Relaxed point defects in Ba3Ge4S (I4/mcm)

Each is one defect in a periodic cell, named by the atoms that it adds and removes. Nearby atoms may have rearranged, and its site needn't be the most stable one. Unless it was free, the lattice is the bulk crystal's, which may come from another functional.

S in place of one Ge atom (Ba24Ge31S9, charge +2), loosely relaxed in r2SCAN:
64
Lattice="-8.7635 -8.7635 0 8.7635 -8.7635 0 0 0 12.6647" pbc="T T T"
Ba 1.572 -14.765 0.016
Ba -1.616 -11.574 0.03
Ba -2.786 -7.169 0.009
S 4.326 -13.133 0.051
S 0.016 -8.82 0.05
Ge -3.441 -9.674 2.336
Ge 5.352 -9.642 2.263
Ge 3.496 -7.796 2.267
Ge -0.955 -5.334 2.345
Ge 0.88 -3.498 2.284
S 0.783 -12.366 2.355
Ge -5.301 -7.81 2.352
Ge -1.329 -14.469 2.588
Ba 4.186 -4.278 3.149
Ba 0.026 -8.657 3.188
Ba -4.292 -4.364 3.188
Ba 0.112 -0.186 3.152
Ge 5.554 -7.6 3.78
Ge -1.01 -12.322 3.944
Ge 0.818 -14.146 3.954
Ge -3.408 -7.801 4.018
Ge 0.914 -5.307 4.038
Ge -0.924 -3.471 4.044
Ge -5.265 -9.649 4.07
Ge 3.694 -9.45 4.132
S 0.033 -17.463 6.309
S -4.322 -13.114 6.307
S 4.363 -13.109 6.326
S 0.036 -8.777 6.325
Ba 1.599 -11.542 6.395
Ba -2.784 -10.306 6.369
Ba 6.028 -10.341 6.382
Ba -5.921 -7.168 6.38
Ba 2.8 -7.116 6.399
Ba -1.585 -5.962 6.388
Ba 1.609 -2.769 6.371
Ba -1.619 -14.761 6.508
Ge 3.44 -9.704 8.649
Ge 0.954 -14.053 8.675
Ge -0.927 -12.177 8.696
Ge -5.306 -9.685 8.687
Ge -3.436 -7.819 8.679
Ge 5.304 -7.839 8.677
Ge 0.932 -5.294 8.659
Ge -0.931 -3.43 8.679
Ba -4.397 -13.116 9.508
Ba -8.723 -8.768 9.507
Ba -0.006 -8.746 9.518
Ba -4.375 -4.398 9.518
Ge -0.921 -14.067 10.349
Ge 5.31 -9.726 10.323
Ge 3.427 -7.853 10.339
Ge 0.947 -3.437 10.347
Ge 0.951 -12.198 10.364
Ge -3.423 -9.69 10.353
Ge -5.29 -7.826 10.376
Ge -0.925 -5.301 10.353
Ba 2.802 -10.346 12.626
Ba 5.948 -7.2 12.553
Ba 1.582 -5.973 12.625
Ba -1.591 -2.802 12.642
S -4.381 -13.144 12.66
Ba -5.963 -10.347 12.657
S -8.759 -8.763 12.66

S in place of one Ge atom (Ba24Ge31S9, charge -2), loosely relaxed in r2SCAN:
64
Lattice="-8.7635 -8.7635 0 8.7635 -8.7635 0 0 0 12.6647" pbc="T T T"
S 4.339 -13.154 0.009
S -0.007 -8.809 0.009
Ba -2.815 -7.202 0.015
Ba 5.955 -7.2 0.011
Ba 1.581 -5.998 0.022
Ba -1.619 -2.802 0.034
Ba 2.819 -10.33 0.097
Ba 1.502 -14.742 0.194
Ba -1.608 -11.66 0.193
Ge -3.456 -9.731 2.313
Ge -5.32 -7.844 2.299
Ge -0.966 -5.339 2.336
Ge 0.9 -3.477 2.311
Ge 5.411 -9.602 2.407
Ge 3.549 -7.727 2.412
Ge -1.302 -14.439 2.541
S 1.972 -11.174 3.055
Ba 4.293 -13.178 3.167
Ba -4.412 -13.068 3.192
Ba -8.666 -8.773 3.189
Ba -0.019 -8.848 3.157
Ge 0.809 -14.185 3.817
Ge -1.008 -12.311 3.783
Ge 5.693 -7.458 3.755
Ge -5.3 -9.676 4.019
Ge 3.504 -9.641 4.017
Ge -3.434 -7.83 3.964
Ge 0.913 -5.334 4.008
Ge -0.956 -3.458 4.009
Ba -1.533 -14.672 6.237
Ba 1.512 -11.617 6.168
Ba -2.764 -10.426 6.247
S 4.356 -13.14 6.331
Ba 5.957 -10.304 6.259
S -0.004 -8.777 6.33
Ba 2.838 -7.184 6.264
Ba -6.049 -7.145 6.254
Ba -1.617 -5.99 6.318
S 4.319 -4.373 6.369
Ba 1.56 -2.813 6.355
S -0.002 -0.062 6.377
Ge 3.428 -9.699 8.612
Ge -3.492 -7.856 8.623
Ge 5.29 -7.842 8.647
Ge 0.889 -5.346 8.647
Ge 0.925 -14.055 8.703
Ge -0.933 -12.208 8.727
Ge -5.337 -9.711 8.671
Ge -0.98 -3.48 8.671
Ba -0.018 -17.501 9.5
Ba 4.323 -13.153 9.501
Ba -0.001 -8.81 9.498
Ba 4.396 -4.41 9.5
Ge -3.439 -9.705 10.342
Ge 5.284 -9.725 10.325
Ge 0.915 -3.474 10.336
Ge -0.927 -14.084 10.415
Ge 3.43 -7.877 10.352
Ge -5.314 -7.847 10.376
Ge -0.948 -5.336 10.377
Ge 0.918 -12.231 10.451
Ba -5.974 -10.362 12.654
S 4.336 -4.39 12.654
S 0.004 -0.05 12.656

S in place of one Ge atom (Ba24Ge31S9, charge -4), relaxed in r2SCAN:
64
Lattice="-8.7635 -8.7635 0 8.7635 -8.7635 0 0 0 12.6647" pbc="T T T"
S -4.389 -13.132 0.044
Ba -5.949 -10.336 0.026
S -8.743 -8.776 0.038
Ba -2.774 -7.16 0.073
Ba 1.603 -5.974 0.091
Ba -1.583 -2.776 0.091
Ba 1.525 -14.61 0.162
Ba -1.449 -11.629 0.168
Ba 6.015 -7.136 0.177
S 1.261 -11.892 1.526
Ge -3.434 -9.704 2.319
Ge -5.315 -7.813 2.309
Ge 0.942 -3.444 2.328
Ge -0.959 -5.34 2.373
Ge 5.299 -9.722 2.474
Ge 3.43 -7.865 2.464
Ge -1.201 -14.333 2.635
Ba 3.845 -12.936 3.054
Ba 0.203 -9.266 3.061
Ba 0.055 -17.44 3.24
Ba -4.294 -13.086 3.249
Ge -3.413 -7.787 3.943
Ge 5.497 -7.636 3.899
Ge -5.296 -9.665 4.013
Ge 0.974 -5.34 3.974
Ge -0.931 -3.423 3.997
Ge 0.786 -14.149 4.143
Ge -1.015 -12.353 4.145
Ge 3.402 -9.738 4.158
Ba -2.754 -10.426 6.233
Ba 5.94 -10.32 6.24
Ba -6.048 -7.123 6.231
Ba -1.605 -5.983 6.184
Ba -1.645 -14.791 6.308
S 4.371 -13.133 6.293
Ba 1.522 -11.606 6.334
S -0.004 -8.767 6.288
Ba 2.832 -7.193 6.261
S 4.271 -4.36 6.424
Ba 1.556 -2.816 6.353
S 0 -0.106 6.418
Ge 0.854 -14.123 8.625
Ge -3.483 -7.847 8.589
Ge 5.326 -7.802 8.587
Ge 0.882 -5.346 8.636
Ge -0.989 -12.281 8.65
Ge -5.326 -9.688 8.68
Ge 3.465 -9.661 8.694
Ge -0.975 -3.483 8.672
Ba 0.011 -17.476 9.53
Ba -4.335 -13.141 9.539
Ba -0.034 -8.75 9.451
Ba -4.373 -4.414 9.457
Ge 0.953 -12.208 10.265
Ge 5.407 -9.607 10.323
Ge 0.936 -3.461 10.327
Ge -3.42 -9.66 10.353
Ge -5.28 -7.806 10.375
Ge 3.553 -7.752 10.359
Ge -0.915 -5.312 10.412
Ge -0.899 -14.062 10.455
Ba 2.877 -10.274 12.452
S 0.009 -8.696 12.579
S -4.298 -4.379 12.58

S in place of one Ge atom (Ba24Ge31S9, charge +1, atomic moments summing to 0.5 μB), relaxed in r2SCAN:
64
Lattice="-8.7635 -8.7635 0 8.7635 -8.7635 0 0 0 12.6647" pbc="T T T"
S 4.333 -13.139 0.05
Ba 2.812 -10.337 0.031
S 0.01 -8.813 0.047
Ba -2.789 -7.173 0.015
Ba -1.602 -2.798 0
Ba 1.527 -14.731 0.061
Ba -1.583 -11.615 0.065
S 0.978 -12.16 2.324
Ge -3.452 -9.679 2.33
Ge -5.312 -7.816 2.349
Ge 0.884 -3.491 2.283
Ge 5.344 -9.652 2.37
Ge 3.488 -7.801 2.375
Ge -0.958 -5.34 2.352
Ge -1.336 -14.476 2.584
Ba 4.234 -4.31 3.149
Ba 4.416 -13.096 3.194
Ba 0.056 -8.725 3.195
Ba 0.068 -0.146 3.153
Ge 0.863 -14.07 3.825
Ge -0.936 -12.279 3.821
Ge 5.499 -7.65 3.925
Ge -3.411 -7.802 4.008
Ge 0.929 -5.308 4.024
Ge -0.925 -3.466 4.035
Ge -5.271 -9.654 4.069
Ge 3.491 -9.655 4.066
S 0.04 -17.466 6.311
S -4.325 -13.103 6.311
S 4.38 -13.119 6.339
Ba 5.994 -10.311 6.321
S 0.027 -8.761 6.339
Ba 2.834 -7.149 6.336
Ba -1.608 -14.749 6.441
Ba 1.605 -11.537 6.376
Ba -2.776 -10.307 6.364
Ba -5.92 -7.16 6.371
Ba -1.577 -5.958 6.372
Ba 1.605 -2.773 6.362
Ge 3.449 -9.695 8.644
Ge 0.937 -5.294 8.65
Ge 0.945 -14.057 8.66
Ge -0.929 -12.187 8.682
Ge -5.308 -9.685 8.688
Ge -3.438 -7.822 8.68
Ge 5.312 -7.834 8.683
Ge -0.932 -3.429 8.668
Ba -4.383 -13.133 9.507
Ba 4.375 -13.145 9.521
Ba -8.742 -8.754 9.507
Ba 0.012 -8.758 9.521
Ge -0.924 -14.072 10.344
Ge 5.306 -9.724 10.336
Ge -0.922 -5.301 10.348
Ge 0.943 -3.44 10.346
Ge 0.952 -12.202 10.352
Ge -3.425 -9.691 10.36
Ge 3.435 -7.861 10.355
Ge -5.295 -7.822 10.379
Ba 5.943 -7.206 12.614
Ba -5.965 -10.348 12.652
Ba 1.584 -5.983 12.652
S 4.373 -4.382 12.661
S 0.002 -0.009 12.661

S in place of one Ge atom (Ba24Ge31S9, charge -1, atomic moments summing to 0.4 μB), loosely relaxed in r2SCAN:
64
Lattice="-8.7635 -8.7635 0 8.7635 -8.7635 0 0 0 12.6647" pbc="T T T"
S 4.325 -13.163 0.018
S -0.015 -8.821 0.018
Ba -2.812 -7.198 0.004
Ba 1.577 -6.003 0.013
Ba -1.623 -2.803 0.023
Ba 2.816 -10.33 0.096
Ba 1.502 -14.765 0.153
Ba -1.624 -11.657 0.151
Ge -3.464 -9.71 2.318
Ge -5.323 -7.851 2.322
Ge -0.961 -5.335 2.331
Ge 0.896 -3.479 2.302
Ge 5.408 -9.593 2.398
Ge 3.549 -7.73 2.408
Ge -1.323 -14.461 2.501
S 1.974 -11.169 3.063
Ba 4.345 -13.171 3.176
Ba -4.438 -13.066 3.177
Ba -8.678 -8.812 3.177
Ba -0.019 -8.792 3.171
Ge 0.777 -14.127 3.809
Ge -0.98 -12.353 3.805
Ge 5.689 -7.458 3.755
Ge -5.292 -9.683 4.041
Ge 3.51 -9.636 4.021
Ge -3.436 -7.83 3.989
Ge 0.918 -5.33 4.004
Ge -0.948 -3.463 4.012
Ba 1.546 -11.591 6.193
Ba -1.579 -14.721 6.304
S 4.362 -13.143 6.331
Ba -2.767 -10.4 6.279
Ba 5.958 -10.305 6.266
S 0 -8.775 6.333
Ba -6.014 -7.156 6.282
Ba 2.838 -7.184 6.271
Ba -1.607 -5.985 6.334
S 4.347 -4.372 6.356
Ba 1.567 -2.809 6.352
S 0.007 -0.031 6.358
Ge 3.428 -9.705 8.606
Ge -3.477 -7.856 8.643
Ge 0.897 -5.336 8.644
Ge 0.927 -14.053 8.7
Ge -0.935 -12.205 8.728
Ge -5.334 -9.709 8.668
Ge 5.29 -7.847 8.651
Ge -0.972 -3.47 8.663
Ba 4.329 -13.145 9.502
Ba 0.009 -8.805 9.503
Ba 8.745 -8.756 9.501
Ba 4.376 -4.412 9.501
Ge -3.448 -9.712 10.349
Ge 5.278 -9.735 10.32
Ge 3.423 -7.884 10.345
Ge 0.915 -3.47 10.335
Ge -0.936 -14.095 10.397
Ge -5.322 -7.846 10.367
Ge -0.949 -5.33 10.36
Ge 0.913 -12.236 10.452
Ba -5.981 -10.365 12.65
Ba 5.944 -7.209 12.649
S 4.334 -4.386 12.649
S 0.002 -0.048 12.652

S in place of one Ge atom (Ba24Ge31S9, charge -3, atomic moments summing to 0.4 μB), loosely relaxed in r2SCAN:
64
Lattice="-8.7635 -8.7635 0 8.7635 -8.7635 0 0 0 12.6647" pbc="T T T"
S -4.371 -13.136 0.042
Ba -5.949 -10.337 0.024
S -8.747 -8.76 0.031
Ba -2.775 -7.166 0.054
Ba 6 -7.152 0.118
Ba 1.6 -5.969 0.063
Ba -1.576 -2.782 0.063
Ba 1.54 -14.591 0.175
Ba -1.42 -11.627 0.226
S 1.33 -11.858 1.657
Ge -3.434 -9.693 2.308
Ge -5.315 -7.811 2.305
Ge 0.927 -3.456 2.323
Ge 5.298 -9.711 2.412
Ge 3.436 -7.849 2.414
Ge -0.966 -5.348 2.368
Ge -1.229 -14.363 2.671
Ba 3.948 -12.976 3.067
Ba 0.172 -9.197 3.072
Ba -4.344 -13.091 3.24
Ba -8.712 -8.714 3.219
Ge -3.412 -7.789 3.944
Ge -5.29 -9.667 4.005
Ge 5.436 -7.711 3.954
Ge 0.954 -5.34 3.984
Ge -0.941 -3.438 4
Ge 0.772 -14.175 4.069
Ge -1.078 -12.345 4.087
Ge 3.472 -9.669 4.15
Ba -2.77 -10.416 6.246
Ba -6.028 -7.146 6.245
Ba -1.61 -5.988 6.206
Ba -1.633 -14.762 6.341
S 4.354 -13.136 6.29
Ba 1.515 -11.601 6.338
Ba 5.969 -10.348 6.287
S -0.004 -8.776 6.293
Ba 2.796 -7.169 6.311
S 4.275 -4.37 6.419
Ba 1.556 -2.811 6.351
S 0.001 -0.082 6.4
Ge 0.883 -14.103 8.63
Ge -3.48 -7.847 8.602
Ge 5.318 -7.818 8.573
Ge 0.885 -5.341 8.64
Ge -0.97 -12.254 8.651
Ge -5.325 -9.69 8.677
Ge 3.454 -9.68 8.681
Ge -0.971 -3.474 8.675
Ba 0.019 -17.479 9.528
Ba -4.341 -13.128 9.539
Ba -0.043 -8.747 9.465
Ba -4.371 -4.425 9.465
Ge 0.96 -12.194 10.272
Ge 5.396 -9.627 10.302
Ge 3.532 -7.761 10.325
Ge 0.942 -3.457 10.325
Ge -0.895 -14.049 10.429
Ge -3.425 -9.669 10.354
Ge -5.286 -7.813 10.374
Ge -0.916 -5.308 10.405
Ba 2.886 -10.273 12.461
S 0.01 -8.703 12.59
S -4.3 -4.382 12.589
